Relaxed structures: Ge/Si0.84375Ge0.15625 on Si0.1875Ge0.8125(110)

Each layer is strained to the substrate's lattice, and an alloy is one quasirandom cell.

Bulk Si0.84375Ge0.15625, strained in its (110) plane (5 Ge and 27 Si atoms), relaxed in r2SCAN+rVV10:
32
Lattice="7.9323 0 0 0 11.218 0 0 0 7.6368" pbc="T T T"
Si 0.026 0.012 0.955
Si 1.983 4.231 0.959
Ge 5.95 4.231 0.959
Si 0.03 5.619 0.959
Si 3.937 5.612 0.955
Si 1.981 9.824 0.959
Ge 5.953 9.824 0.958
Si 3.941 11.206 0.979
Si 0.01 1.439 2.844
Si 3.954 1.415 2.867
Si 1.985 2.808 2.86
Si 5.946 2.776 2.884
Si 0.01 7.018 2.868
Si 3.957 7.011 2.863
Si 1.984 8.398 2.864
Si 5.949 8.351 2.859
Si 3.936 11.199 4.749
Ge 0.029 0.002 4.773
Si 1.979 4.224 4.769
Si 5.953 4.219 4.769
Si 0.004 5.596 4.769
Si 3.962 5.591 4.773
Si 2.005 9.803 4.769
Ge 5.925 9.8 4.769
Si 0.011 1.441 6.703
Ge 3.954 1.42 6.679
Si 1.961 2.831 6.686
Si 5.971 2.798 6.663
Si 0.011 7.017 6.678
Si 3.957 7.012 6.683
Si 1.988 8.403 6.682
Si 5.946 8.356 6.687

A superlattice of the two layers (74 Ge and 54 Si atoms), relaxed in r2SCAN:
128
Lattice="7.9323 0 0 0 11.218 0 0 0 31.31" pbc="T T T"
Ge 0 0.018 0.967
Ge 1.98 4.197 0.973
Ge 5.952 4.196 0.97
Ge 0.001 5.634 0.968
Ge 3.965 5.625 0.969
Ge 1.979 9.788 0.961
Ge 5.953 9.788 0.974
Ge 3.966 11.215 0.988
Ge -0.001 1.39 2.995
Ge 3.967 1.39 2.999
Ge 1.982 2.809 2.991
Ge 5.95 2.811 2.99
Ge -0.001 7.004 2.995
Ge 3.967 7.004 2.992
Ge 1.981 8.421 2.993
Ge 5.951 8.422 3.001
Ge 0 0.005 5.007
Ge 3.967 0.005 5.009
Ge 1.983 4.199 5.002
Ge 5.949 4.2 5.002
Ge 0 5.613 5.003
Ge 3.966 5.614 5.002
Ge 1.983 9.81 5.004
Ge 5.949 9.81 5.01
Ge 0 1.397 7.014
Ge 3.966 1.397 7.016
Ge 1.983 2.81 7.013
Ge 5.949 2.809 7.012
Ge 0 7.004 7.013
Ge 3.966 7.005 7.013
Ge 1.983 8.418 7.013
Ge 5.949 8.417 7.015
Ge 0 0.005 9.022
Ge 3.966 0.004 9.023
Ge 1.983 4.2 9.022
Ge 5.949 4.202 9.02
Ge 0.001 5.613 9.023
Ge 3.966 5.613 9.022
Ge 1.983 9.809 9.023
Ge 5.949 9.81 9.02
Ge 0 1.396 11.03
Ge 3.966 1.396 11.031
Ge 1.983 2.81 11.031
Ge 5.949 2.81 11.026
Ge 0 7.004 11.032
Ge 3.966 7.004 11.031
Ge 1.983 8.418 11.032
Ge 5.949 8.417 11.025
Ge 0.001 0.006 13.039
Ge 3.965 0.006 13.041
Ge 1.983 4.198 13.043
Ge 5.949 4.196 13.038
Ge 0.002 5.615 13.044
Ge 3.965 5.616 13.044
Ge 1.983 9.808 13.042
Ge 5.949 9.806 13.031
Ge 5.949 2.803 15.047
Ge 5.95 8.416 15.041
Ge 0.008 1.381 15.062
Ge 3.959 1.382 15.065
Ge 1.983 2.827 15.069
Ge 0.008 6.993 15.068
Ge 3.958 6.996 15.066
Ge 1.983 8.443 15.072
Si 1.985 4.238 17.022
Ge 5.947 4.24 17.027
Si 0.029 5.599 17.027
Si 3.937 5.599 17.021
Si 1.984 9.846 17.034
Ge 5.95 9.847 17.023
Si 0.028 11.215 17.025
Si 3.94 11.211 17.028
Si 0.011 1.448 18.887
Si 3.954 1.425 18.908
Si 1.986 2.81 18.91
Si 5.946 2.774 18.934
Si 0.011 7.02 18.913
Si 3.956 7.012 18.911
Si 5.948 8.345 18.897
Si 1.986 8.394 18.911
Ge 0.031 0.002 20.81
Si 1.979 4.228 20.813
Si 5.954 4.222 20.812
Si 0.004 5.597 20.811
Si 3.963 5.59 20.816
Si 2.006 9.803 20.81
Ge 5.924 9.8 20.804
Si 3.935 11.201 20.784
Si 0.011 1.443 22.74
Ge 3.954 1.422 22.715
Si 1.96 2.832 22.724
Si 5.971 2.8 22.702
Si 0.01 7.019 22.716
Si 3.956 7.013 22.721
Si 1.988 8.403 22.721
Si 5.946 8.356 22.724
Si 0.026 0.012 24.629
Si 1.982 4.234 24.632
Ge 5.95 4.232 24.635
Si 0.029 5.62 24.631
Si 3.937 5.612 24.628
Si 1.981 9.826 24.631
Ge 5.953 9.824 24.634
Si 3.941 11.206 24.651
Si 0.011 1.441 26.515
Si 3.954 1.418 26.536
Si 1.985 2.809 26.531
Si 0.01 7.021 26.537
Si 3.956 7.013 26.533
Si 1.984 8.398 26.532
Si 5.949 8.351 26.535
Si 5.946 2.777 26.559
Ge 0.03 0 28.441
Si 1.979 4.23 28.433
Si 5.953 4.227 28.438
Si 0.002 5.594 28.431
Si 3.964 5.588 28.436
Si 2.005 9.804 28.434
Ge 5.924 9.804 28.445
Si 3.936 11.197 28.413
Ge 3.96 1.438 30.322
Si 1.959 2.813 30.326
Si 5.971 2.804 30.324
Si 0.003 7.031 30.318
Si 3.964 7.022 30.325
Si 1.988 8.375 30.319
Si 0.003 1.459 30.35
Si 5.945 8.353 30.354
